Relaxed structures from a DFT study of these cases:
- (1,3-cyclohexadiene)(p-cymene)ruthenium adsorbed on Cu2O(100) with 5.6 bridging OH per nm² (a model of copper's native oxide)
- the reaction O-H* + Ru(cymene)(chd) → O-Ru(cymene)(chd·H)* (Ru(cymene)(chd) = (1,3-cyclohexadiene)(p-cymene)ruthenium) on Cu2O(100) with 5.6 bridging OH per nm² (a model of copper's native oxide)
- the reaction Ru(cymene)(chd) → C16H21Ru* + H* (by C-H scission; Ru(cymene)(chd) = (1,3-cyclohexadiene)(p-cymene)ruthenium) on Cu2O(100) with 5.6 bridging OH per nm² (a model of copper's native oxide)
- the reaction O-H* + Ru(cymene)(chd) → O-Ru(chd)(cymene·H)* (Ru(cymene)(chd) = (1,3-cyclohexadiene)(p-cymene)ruthenium) on Cu2O(100) with 5.6 bridging OH per nm² (a model of copper's native oxide)
- the reaction Ru(cymene)(chd) → Ru(cymene)* + chd (with one of the surface's OH pulled off it and onto the Ru in the product's settled form; Ru(cymene)(chd) = (1,3-cyclohexadiene)(p-cymene)ruthenium) on Cu2O(100) with 5.6 bridging OH per nm² (a model of copper's native oxide)

They can include metastable forms and reference structures, such as a clean host or a free molecule. Learned potentials proposed many of the starting structures, and made any amorphous part.

A slab (Cu64H16O40), relaxed in r2SCAN+rVV10 with the first 56 atoms held:
120
Lattice="11.9648 0 0 0 11.9648 0 0 0 32.5" pbc="T T F"
H 2.984 0.804 6.008
H 8.967 0.816 6.012
H 5.975 3.802 6.002
H 11.955 3.81 6.005
H 2.991 6.791 6.003
H 8.97 6.787 6
H -0.001 9.783 6.015
H 5.982 9.79 6.003
O 5.976 2.989 6.521
O 11.957 2.994 6.521
O 2.989 5.976 6.522
O 8.971 5.975 6.521
O 5.98 8.975 6.521
O 11.962 8.967 6.53
O 2.984 11.954 6.526
O 8.966 11.963 6.525
Cu 1.565 0.014 7.71
Cu 4.402 0.014 7.711
Cu 7.549 0.019 7.712
Cu 10.384 0.017 7.71
Cu 1.411 3.013 7.706
Cu 4.558 3.011 7.706
Cu 7.394 3.013 7.707
Cu 10.54 3.014 7.707
Cu 1.57 6.001 7.706
Cu 4.406 5.999 7.708
Cu 7.552 5.999 7.706
Cu 10.388 6.001 7.708
Cu 1.416 8.988 7.714
Cu 4.563 8.997 7.706
Cu 7.397 8.995 7.708
Cu 10.542 8.988 7.713
O 5.975 0.001 8.656
O 2.984 2.988 8.651
O 8.967 2.99 8.653
O 5.98 5.982 8.652
O 11.962 5.983 8.652
O 2.992 8.972 8.655
O 8.968 8.971 8.656
O 11.957 11.963 8.655
Cu 2.983 1.487 9.714
Cu 5.978 1.505 9.71
Cu 8.969 1.488 9.714
Cu 11.958 1.503 9.708
Cu 2.985 4.491 9.708
Cu 5.98 4.481 9.716
Cu 8.97 4.493 9.71
Cu 11.96 4.482 9.714
Cu 2.989 7.469 9.715
Cu 5.978 7.486 9.708
Cu 8.969 7.469 9.718
Cu 11.961 7.485 9.71
Cu 2.986 10.476 9.71
Cu 5.977 10.464 9.718
Cu 8.969 10.476 9.71
Cu 11.958 10.46 9.715
O 5.968 2.99 10.793
O 11.963 2.99 10.789
O 2.988 5.977 10.788
O 8.97 5.977 10.793
O 5.986 8.971 10.788
O 11.96 8.97 10.792
O 2.989 11.962 10.79
O 8.967 11.963 10.791
Cu 1.485 2.985 11.871
Cu 4.478 2.986 11.872
Cu 7.46 2.986 11.866
Cu 10.466 2.986 11.857
Cu 1.501 5.979 11.868
Cu 4.479 5.973 11.864
Cu 7.48 5.974 11.869
Cu 10.467 5.984 11.86
Cu 1.492 8.968 11.86
Cu 4.497 8.968 11.863
Cu 7.476 8.967 11.863
Cu 10.473 8.967 11.872
Cu 1.501 11.956 11.868
Cu 4.48 11.961 11.867
Cu 7.479 11.961 11.869
Cu 10.464 11.952 11.858
O 2.98 2.984 12.937
O 8.965 2.985 12.925
O 0.001 5.989 12.927
O 5.979 5.973 12.928
O 2.996 8.968 12.918
O 8.971 8.966 12.931
O 11.963 11.945 12.924
O 5.98 11.961 12.931
Cu 2.983 1.411 13.882
Cu 8.999 1.414 13.877
Cu 5.988 1.569 13.877
Cu 11.952 1.557 13.865
Cu 5.988 4.402 13.876
Cu 11.953 4.413 13.867
Cu 2.981 4.558 13.88
Cu 9 4.555 13.878
Cu 2.999 7.401 13.872
Cu 8.978 7.388 13.87
Cu 5.995 7.546 13.874
Cu 0.02 7.558 13.88
Cu 0.02 10.378 13.879
Cu 5.997 10.387 13.875
Cu 2.999 10.534 13.873
Cu 8.976 10.544 13.868
O 0.016 2.984 15.038
O 5.958 2.986 15.062
O 2.941 5.985 15.052
O 8.977 5.974 15.064
O 5.969 8.966 15.057
O 11.95 8.969 15.074
O 2.943 11.949 15.055
O 8.974 11.959 15.062
H 6.766 2.986 15.59
H 11.179 2.984 15.574
H 3.73 5.977 15.608
H 9.8 6.005 15.568
H 0.796 8.969 15.599
H 6.776 8.965 15.585
H 9.797 11.928 15.567
H 3.734 11.956 15.608

A slab (C10Cu64H30O40Ru), relaxed in r2SCAN+rVV10 with the first 56 atoms held:
145
Lattice="11.9648 0 0 0 11.9648 0 0 0 32.5" pbc="T T F"
H 2.984 0.804 6.008
H 8.967 0.816 6.012
H 5.975 3.802 6.002
H 11.955 3.81 6.005
H 2.991 6.791 6.003
H 8.97 6.787 6
H -0.001 9.783 6.015
H 5.982 9.79 6.003
O 5.976 2.989 6.521
O 11.957 2.994 6.521
O 2.989 5.976 6.522
O 8.971 5.975 6.521
O 5.98 8.975 6.521
O 11.962 8.967 6.53
O 2.984 11.954 6.526
O 8.966 11.963 6.525
Cu 1.565 0.014 7.71
Cu 4.402 0.014 7.711
Cu 7.549 0.019 7.712
Cu 10.384 0.017 7.71
Cu 1.411 3.013 7.706
Cu 4.558 3.011 7.706
Cu 7.394 3.013 7.707
Cu 10.54 3.014 7.707
Cu 1.57 6.001 7.706
Cu 4.406 5.999 7.708
Cu 7.552 5.999 7.706
Cu 10.388 6.001 7.708
Cu 1.416 8.988 7.714
Cu 4.563 8.997 7.706
Cu 7.397 8.995 7.708
Cu 10.542 8.988 7.713
O 5.975 0.001 8.656
O 2.984 2.988 8.651
O 8.967 2.99 8.653
O 5.98 5.982 8.652
O 11.962 5.983 8.652
O 2.992 8.972 8.655
O 8.968 8.971 8.656
O 11.957 11.963 8.655
Cu 2.983 1.487 9.714
Cu 5.978 1.505 9.71
Cu 8.969 1.488 9.714
Cu 11.958 1.503 9.708
Cu 2.985 4.491 9.708
Cu 5.98 4.481 9.716
Cu 8.97 4.493 9.71
Cu 11.96 4.482 9.714
Cu 2.989 7.469 9.715
Cu 5.978 7.486 9.708
Cu 8.969 7.469 9.718
Cu 11.961 7.485 9.71
Cu 2.986 10.476 9.71
Cu 5.977 10.464 9.718
Cu 8.969 10.476 9.71
Cu 11.958 10.46 9.715
O 0.013 2.99 10.784
O 5.894 2.99 10.776
O 2.888 5.976 10.797
O 9.04 5.982 10.798
O 0.033 8.97 10.779
O 5.983 8.971 10.791
O 2.955 11.961 10.798
O 9.061 11.96 10.788
Cu 7.42 2.989 11.787
Cu 10.467 2.999 11.838
Cu 4.42 5.971 11.819
Cu 7.481 5.996 11.785
Cu 7.505 8.965 11.834
Cu 4.497 11.947 11.812
Cu 7.537 11.949 11.817
Cu 1.504 0.059 11.935
Cu 10.537 0.051 11.904
Cu 1.449 2.979 11.936
Cu 4.422 2.99 11.875
Cu 10.501 5.926 11.941
Cu 4.485 8.946 11.862
Cu 1.509 8.956 11.867
Cu 10.523 8.96 11.863
Cu 1.45 5.902 11.959
O 8.918 3.005 12.832
O 5.958 5.981 12.829
O 2.991 8.928 12.944
O 9.015 8.964 12.897
O 6.02 11.941 12.855
O 0.032 0.137 13.032
O 2.957 2.967 12.986
O 11.954 5.828 13.082
Cu 8.91 1.369 13.721
Cu 8.779 4.659 13.679
Cu 3.28 1.366 13.831
Cu 6.096 1.558 13.808
Cu 6.043 4.412 13.802
Cu 0.044 7.506 13.818
Cu 6.018 7.544 13.799
Cu 0.039 10.44 13.796
Cu 6.072 10.362 13.803
Cu 11.777 1.833 13.869
Cu 11.806 4.121 13.922
Cu 3.155 4.549 13.895
Cu 3.119 7.357 13.888
Cu 8.921 7.416 13.868
Cu 3.23 10.5 13.857
Cu 9.017 10.525 13.855
O 0.098 8.987 14.936
O 6.12 2.988 14.987
H 9.336 3.138 15.03
O 8.621 5.991 14.982
O 6.054 8.952 15.006
O 3.46 11.917 15.023
O 8.881 11.963 14.988
O 3.262 5.958 15.1
H 0.958 8.986 15.379
H 4.365 11.894 15.361
H 9.663 0.132 15.539
H 6.948 3.006 15.488
H 4.153 5.979 15.473
H 6.889 8.928 15.49
H 9.3 5.807 15.643
H 1.206 11.728 15.82
H 2.366 1.97 15.986
O 9.548 3.118 15.976
H 11.476 6.165 16.103
Ru 11.482 2.901 16.165
H 1.213 6.477 16.427
H 2.055 4.396 16.454
C 1.588 2.297 16.666
H 11.758 11.364 16.837
C 0.766 11.86 16.808
C 1.413 3.667 16.937
C 0.216 6.481 16.877
C 0.654 1.344 17.159
H 11.935 7.507 17.155
H 1.423 11.356 17.524
C 0.341 4.11 17.773
C 11.593 1.783 18.053
C 0.145 5.57 18.096
H 10.861 1.065 18.408
C 11.458 3.141 18.377
H 11.113 5.666 18.54
H 2.192 5.907 18.731
H 10.614 3.473 18.971
C 1.184 5.986 19.145
H 1.022 7.022 19.447
H 1.131 5.355 20.034

A slab (C10Cu64H30O40Ru), relaxed in r2SCAN+rVV10 with the first 56 atoms held:
145
Lattice="11.9648 0 0 0 11.9648 0 0 0 32.5" pbc="T T F"
H 2.984 0.804 6.008
H 8.967 0.816 6.012
H 5.975 3.802 6.002
H 11.955 3.81 6.005
H 2.991 6.791 6.003
H 8.97 6.787 6
H -0.001 9.783 6.015
H 5.982 9.79 6.003
O 5.976 2.989 6.521
O 11.957 2.994 6.521
O 2.989 5.976 6.522
O 8.971 5.975 6.521
O 5.98 8.975 6.521
O 11.962 8.967 6.53
O 2.984 11.954 6.526
O 8.966 11.963 6.525
Cu 1.565 0.014 7.71
Cu 4.402 0.014 7.711
Cu 7.549 0.019 7.712
Cu 10.384 0.017 7.71
Cu 1.411 3.013 7.706
Cu 4.558 3.011 7.706
Cu 7.394 3.013 7.707
Cu 10.54 3.014 7.707
Cu 1.57 6.001 7.706
Cu 4.406 5.999 7.708
Cu 7.552 5.999 7.706
Cu 10.388 6.001 7.708
Cu 1.416 8.988 7.714
Cu 4.563 8.997 7.706
Cu 7.397 8.995 7.708
Cu 10.542 8.988 7.713
O 5.975 0.001 8.656
O 2.984 2.988 8.651
O 8.967 2.99 8.653
O 5.98 5.982 8.652
O 11.962 5.983 8.652
O 2.992 8.972 8.655
O 8.968 8.971 8.656
O 11.957 11.963 8.655
Cu 2.983 1.487 9.714
Cu 5.978 1.505 9.71
Cu 8.969 1.488 9.714
Cu 11.958 1.503 9.708
Cu 2.985 4.491 9.708
Cu 5.98 4.481 9.716
Cu 8.97 4.493 9.71
Cu 11.96 4.482 9.714
Cu 2.989 7.469 9.715
Cu 5.978 7.486 9.708
Cu 8.969 7.469 9.718
Cu 11.961 7.485 9.71
Cu 2.986 10.476 9.71
Cu 5.977 10.464 9.718
Cu 8.969 10.476 9.71
Cu 11.958 10.46 9.715
O 0.003 2.991 10.782
O 5.89 2.99 10.774
O 2.913 5.976 10.8
O 9.045 5.982 10.8
O 0.044 8.97 10.78
O 5.961 8.97 10.789
O 2.967 11.961 10.797
O 9.057 11.96 10.789
Cu 7.423 3.002 11.775
Cu 10.425 3.016 11.794
Cu 4.44 5.973 11.83
Cu 7.522 5.97 11.844
Cu 7.488 8.967 11.817
Cu 4.505 11.943 11.813
Cu 7.55 11.961 11.842
Cu 10.537 0.047 11.898
Cu 1.515 0.053 11.926
Cu 1.443 2.982 11.93
Cu 4.423 2.991 11.878
Cu 10.501 5.923 11.949
Cu 4.478 8.944 11.878
Cu 1.519 8.959 11.873
Cu 10.522 8.968 11.854
Cu 1.469 5.909 11.952
O 8.907 3.026 12.825
O 5.972 5.98 12.851
O 8.999 8.982 12.87
O 6.02 11.928 12.863
O 0.043 0.117 13.019
O 2.951 2.97 12.983
O 2.992 8.933 12.969
O 0.01 5.85 13.073
Cu 3.292 1.377 13.835
Cu 9.036 1.462 13.837
Cu 6.13 1.552 13.79
Cu 11.736 1.84 13.762
Cu 11.741 4.126 13.844
Cu 6.1 4.408 13.801
Cu 8.994 7.433 13.848
Cu 0.057 7.539 13.794
Cu 6.063 7.539 13.819
Cu 0.044 10.411 13.77
Cu 6.098 10.356 13.817
Cu 9.063 10.541 13.833
Cu 3.156 4.548 13.895
Cu 8.956 4.577 13.875
Cu 3.111 7.352 13.899
Cu 3.235 10.512 13.872
O 6.291 2.977 14.965
O 8.884 6.049 15.049
O 6.124 8.947 15.022
O 0.135 8.991 14.957
O 3.456 11.935 15.038
O 9.046 11.958 15.007
O 3.24 5.949 15.112
H 7.225 2.979 15.232
H 1.022 8.993 15.344
H 4.363 11.911 15.372
H 9.885 0.045 15.482
H 4.13 5.97 15.488
H 6.98 8.93 15.469
O 9.324 3.119 15.648
H 9.675 6.005 15.599
H 1.107 11.748 15.735
H 2.19 2.024 15.928
H 11.764 6.178 15.909
Ru 11.294 2.87 16.023
H 1.788 4.439 16.386
H 8.884 3.208 16.504
C 1.383 2.326 16.588
C 0.658 11.865 16.721
H 1.269 6.573 16.778
H 11.681 11.313 16.754
C 1.155 3.691 16.853
C 0.183 6.504 16.882
C 0.473 1.342 17.063
H 11.76 7.504 17.076
H 1.342 11.403 17.44
C 0.049 4.097 17.666
C 11.375 1.743 17.93
C 11.742 5.544 17.989
H 10.66 5.634 18.149
C 11.186 3.096 18.245
H 10.669 0.996 18.276
H 10.33 3.401 18.839
H 1.565 5.797 19.188
C 0.483 5.898 19.304
H 0.266 6.93 19.582
H 0.166 5.246 20.12

A slab (C16Cu64H38O40Ru), relaxed in r2SCAN+rVV10 with the first 56 atoms held:
159
Lattice="11.9648 0 0 0 11.9648 0 0 0 32.5" pbc="T T F"
H 2.984 0.804 6.008
H 8.967 0.816 6.012
H 5.975 3.802 6.002
H 11.955 3.81 6.005
H 2.991 6.791 6.003
H 8.97 6.787 6
H -0.001 9.783 6.015
H 5.982 9.79 6.003
O 5.976 2.989 6.521
O 11.957 2.994 6.521
O 2.989 5.976 6.522
O 8.971 5.975 6.521
O 5.98 8.975 6.521
O 11.962 8.967 6.53
O 2.984 11.954 6.526
O 8.966 11.963 6.525
Cu 1.565 0.014 7.71
Cu 4.402 0.014 7.711
Cu 7.549 0.019 7.712
Cu 10.384 0.017 7.71
Cu 1.411 3.013 7.706
Cu 4.558 3.011 7.706
Cu 7.394 3.013 7.707
Cu 10.54 3.014 7.707
Cu 1.57 6.001 7.706
Cu 4.406 5.999 7.708
Cu 7.552 5.999 7.706
Cu 10.388 6.001 7.708
Cu 1.416 8.988 7.714
Cu 4.563 8.997 7.706
Cu 7.397 8.995 7.708
Cu 10.542 8.988 7.713
O 5.975 0.001 8.656
O 2.984 2.988 8.651
O 8.967 2.99 8.653
O 5.98 5.982 8.652
O 11.962 5.983 8.652
O 2.992 8.972 8.655
O 8.968 8.971 8.656
O 11.957 11.963 8.655
Cu 2.983 1.487 9.714
Cu 5.978 1.505 9.71
Cu 8.969 1.488 9.714
Cu 11.958 1.503 9.708
Cu 2.985 4.491 9.708
Cu 5.98 4.481 9.716
Cu 8.97 4.493 9.71
Cu 11.96 4.482 9.714
Cu 2.989 7.469 9.715
Cu 5.978 7.486 9.708
Cu 8.969 7.469 9.718
Cu 11.961 7.485 9.71
Cu 2.986 10.476 9.71
Cu 5.977 10.464 9.717
Cu 8.969 10.476 9.71
Cu 11.958 10.46 9.715
O 5.965 2.991 10.795
O 11.949 2.992 10.783
O 3.081 5.976 10.778
O 8.914 5.979 10.787
O 6.021 8.971 10.798
O 11.926 8.969 10.799
O 2.969 11.96 10.788
O 8.968 11.961 10.795
Cu 4.475 0.01 11.839
Cu 1.565 5.972 11.8
Cu 10.437 5.984 11.805
Cu 1.479 8.914 11.815
Cu 4.511 8.945 11.847
Cu 1.482 0.016 11.872
Cu 7.474 0.019 11.868
Cu 10.45 0.031 11.883
Cu 1.476 3.023 11.862
Cu 4.483 3.002 11.887
Cu 7.455 2.986 11.875
Cu 10.45 3.001 11.852
Cu 4.539 5.979 11.896
Cu 7.46 5.982 11.906
Cu 7.502 9.014 11.896
Cu 10.445 8.981 11.873
O 0.024 5.981 12.784
O 5.961 0.04 12.914
O 11.953 0.111 12.924
O 2.97 3.04 12.936
O 8.961 2.99 12.931
O 2.975 8.894 12.864
O 5.997 5.985 13.014
O 8.995 9.057 12.987
Cu 11.916 1.797 13.764
Cu 3.08 10.493 13.751
Cu 8.893 1.443 13.927
Cu 3.019 1.458 13.858
Cu 5.982 1.587 13.905
Cu 6.011 4.401 13.942
Cu 11.938 4.498 13.855
Cu 3.028 4.588 13.913
Cu 8.963 4.573 13.862
Cu 3.017 7.358 13.863
Cu 8.973 7.448 13.875
Cu 11.954 7.421 13.899
Cu 6.048 7.581 13.916
Cu 5.999 10.438 13.872
Cu 8.894 10.627 13.945
Cu 11.908 11.49 14.687
O 3.215 11.925 14.895
O 8.944 6.005 15.033
O 5.977 2.981 15.121
O 11.802 3.134 15.072
O 3.017 5.993 15.115
O 6.019 9.023 15.067
H 11.534 9.544 15.069
O 8.778 0.063 15.152
O 11.752 8.602 15.325
H 6.799 2.96 15.628
H 3.851 6.004 15.603
H 9.749 5.992 15.566
H 6.836 9.058 15.58
H 2.58 11.802 15.618
H 9.588 0.046 15.689
H 0.608 3.083 15.65
H 0.497 8.751 15.991
H 3.667 9.324 16.06
H 4.776 11.294 16.5
C 11.952 11.416 16.543
H 1.539 0.963 16.605
H 1.995 7.58 16.684
C 3.227 9.326 17.054
C 0.838 0.406 17.233
H 10.586 9.812 17.214
C 2.254 8.358 17.4
C 11.221 10.642 17.509
C 4.731 11.284 17.592
H 3.532 1.125 17.728
H 5.276 1.403 17.653
H 6.894 11.344 17.714
H 6.218 9.708 17.806
H 11.518 1.993 17.905
Ru 1.343 10.361 17.894
C 3.63 10.32 17.974
C 4.501 0.752 18.062
C 6.07 10.746 18.111
H 0.147 6.923 18.228
C 0.264 1.277 18.34
C 1.713 8.308 18.713
H 1.065 1.87 18.791
C 11.49 10.937 18.885
C 0.721 7.253 19.096
H 4.54 0.832 19.152
H 6.112 10.785 19.203
C 3.072 10.297 19.284
C 11.547 0.396 19.388
H 1.225 6.377 19.513
H 10.533 0.754 19.615
C 2.137 9.294 19.638
H 11.101 10.218 19.605
H 0.022 7.624 19.847
H 3.357 11.046 20.01
H 0.135 0.418 20.331
H 1.691 9.312 20.626

A slab (C16Cu64H38O40Ru), relaxed in r2SCAN+rVV10 with the first 56 atoms held:
159
Lattice="11.9648 0 0 0 11.9648 0 0 0 32.5" pbc="T T F"
H 2.984 0.804 6.008
H 8.967 0.816 6.012
H 5.975 3.802 6.002
H 11.955 3.81 6.005
H 2.991 6.791 6.003
H 8.97 6.787 6
H -0.001 9.783 6.015
H 5.982 9.79 6.003
O 5.976 2.989 6.521
O 11.957 2.994 6.521
O 2.989 5.976 6.522
O 8.971 5.975 6.521
O 5.98 8.975 6.521
O 11.962 8.967 6.53
O 2.984 11.954 6.526
O 8.966 11.963 6.525
Cu 1.565 0.014 7.71
Cu 4.402 0.014 7.711
Cu 7.549 0.019 7.712
Cu 10.384 0.017 7.71
Cu 1.411 3.013 7.706
Cu 4.558 3.011 7.706
Cu 7.394 3.013 7.707
Cu 10.54 3.014 7.707
Cu 1.57 6.001 7.706
Cu 4.406 5.999 7.708
Cu 7.552 5.999 7.706
Cu 10.388 6.001 7.708
Cu 1.416 8.988 7.714
Cu 4.563 8.997 7.706
Cu 7.397 8.995 7.708
Cu 10.542 8.988 7.713
O 5.975 0.001 8.656
O 2.984 2.988 8.651
O 8.967 2.99 8.653
O 5.98 5.982 8.652
O 11.962 5.983 8.652
O 2.992 8.972 8.655
O 8.968 8.971 8.656
O 11.957 11.963 8.655
Cu 2.983 1.487 9.714
Cu 5.978 1.505 9.71
Cu 8.969 1.488 9.714
Cu 11.958 1.503 9.708
Cu 2.985 4.491 9.708
Cu 5.98 4.481 9.716
Cu 8.97 4.493 9.71
Cu 11.96 4.482 9.714
Cu 2.989 7.469 9.715
Cu 5.978 7.486 9.708
Cu 8.969 7.469 9.718
Cu 11.961 7.485 9.71
Cu 2.986 10.476 9.71
Cu 5.977 10.464 9.718
Cu 8.969 10.476 9.71
Cu 11.958 10.46 9.715
O 5.974 2.99 10.794
O 11.96 2.988 10.79
O 3.023 5.978 10.785
O 8.944 5.978 10.794
O 5.986 8.971 10.791
O 11.924 8.97 10.787
O 3 11.963 10.79
O 8.985 11.962 10.793
Cu 10.452 5.935 11.843
Cu 1.521 5.95 11.839
Cu 1.461 8.989 11.844
Cu 1.517 0.021 11.87
Cu 4.495 0.001 11.86
Cu 10.478 0.015 11.87
Cu 1.486 2.988 11.869
Cu 4.491 2.994 11.883
Cu 7.467 2.983 11.871
Cu 10.471 2.98 11.871
Cu 4.503 5.979 11.873
Cu 7.468 5.971 11.89
Cu 4.489 8.991 11.855
Cu 7.465 8.957 11.882
Cu 10.429 8.958 11.857
Cu 7.498 11.957 11.872
O 0.02 0.043 12.931
O 2.984 3.001 12.938
O 8.97 2.972 12.933
O 0.009 5.894 12.875
O 2.97 9.03 12.888
O 5.994 11.957 12.927
O 5.978 5.971 12.966
O 8.956 8.947 12.956
Cu 11.88 7.515 13.739
Cu 3.038 7.433 13.791
Cu 11.922 10.414 13.832
Cu 3.029 10.6 13.842
Cu 3.028 1.441 13.897
Cu 8.996 1.402 13.887
Cu 0.007 1.584 13.923
Cu 6.021 1.559 13.884
Cu 11.955 4.34 13.865
Cu 6.009 4.394 13.905
Cu 8.988 4.535 13.897
Cu 3.008 4.564 13.897
Cu 8.996 7.369 13.903
Cu 5.99 7.554 13.896
Cu 6.005 10.39 13.883
Cu 8.996 10.529 13.891
O 11.73 8.937 14.903
O 3.174 6.032 14.988
O 3.032 0.021 15.079
O 6.007 2.966 15.08
O 11.899 2.982 15.128
O 8.954 5.947 15.085
O 5.976 8.98 15.08
O 8.985 11.95 15.075
H 3.868 0.009 15.564
H 6.83 2.967 15.585
H 9.74 5.938 15.648
H 0.397 8.843 15.636
H 6.796 8.977 15.589
H 9.807 11.947 15.583
H 0.734 3.008 15.669
H 2.5 6.145 15.673
H 0.346 6.17 15.706
H 3.655 8.413 16.098
H 1.916 10.177 16.284
H 0.151 11.491 16.494
C 0.258 6.226 16.793
H 10.653 7.767 16.84
H 4.613 6.348 17.016
C 3.171 8.594 17.053
C 2.162 9.581 17.158
H 11.031 10.271 17.18
H 1.947 4.982 17.287
C 11.284 7.1 17.42
C 11.579 11.19 17.401
H 10.861 0.017 17.634
C 1.1 5.522 17.715
H 1.954 0.587 17.927
C 4.571 6.732 18.036
Ru 1.306 7.66 17.977
C 3.532 7.803 18.166
H 5.557 7.135 18.285
C 1.55 9.871 18.405
H 11.944 3.926 18.619
C 0.575 11.013 18.574
H 4.365 5.905 18.716
C 1.358 0.345 18.812
C 11.374 7.105 18.847
C 0.488 4.85 18.928
H 0.677 1.178 19.001
H 10.824 7.896 19.354
C 2.916 8.075 19.423
C 1.951 9.102 19.528
H 11.947 10.797 19.471
H 1.286 4.547 19.611
C 11.477 5.807 19.622
H 2.036 0.253 19.663
H 10.482 5.352 19.72
H 3.175 7.481 20.29
H 1.456 9.269 20.478
H 11.813 6.028 20.638
